Relaxed crystal structures

CsErCdTe3 (Cmcm), relaxed in r2SCAN+rVV10:
{"group": "Cmcm", "cell": {"a": 4.465, "b": 16.732, "c": 11.707}, "sites": [["Cs", "4c", 0, 0.2511, 0.25], ["Er", "4a", 0, 0, 0], ["Cd", "4c", 0, 0.5416, 0.25], ["Te", "4c", 0, 0.9362, 0.25], ["Te", "8f", 0, 0.3762, 0.5435]]}

LiGeTe2 (P-1), relaxed in r2SCAN+rVV10:
{"group": "P-1", "cell": {"a": 7.262, "b": 9.113, "c": 11.342, "alpha": 75.89, "beta": 77.15, "gamma": 70.77}, "sites": [["Li", "1a", 0, 0, 0], ["Li", "1f", 0.5, 0, 0.5], ["Li", "2i", 0.0149, 0.3498, 0.6889], ["Li", "2i", 0.4704, 0.321, 0.1785], ["Ge", "2i", 0.039, 0.0398, 0.2928], ["Ge", "2i", 0.0487, 0.742, 0.5975], ["Ge", "2i", 0.066, 0.6105, 0.95], ["Te", "2i", 0.2435, 0.3332, 0.4273], ["Te", "2i", 0.2499, 0.1501, 0.092], ["Te", "2i", 0.2556, 0.0126, 0.7531], ["Te", "2i", 0.2656, 0.6668, 0.0811], ["Te", "2i", 0.2742, 0.5199, 0.7431], ["Te", "2i", 0.3003, 0.8018, 0.4005]]}

LaAsTe (Pnma), relaxed in r2SCAN+rVV10:
{"group": "Pnma", "cell": {"a": 7.902, "b": 4.179, "c": 10.343}, "sites": [["La", "4c", 0.2233, 0.25, 0.1559], ["As", "4c", 0.0879, 0.25, 0.4615], ["Te", "4c", 0.0919, 0.25, 0.8491]]}
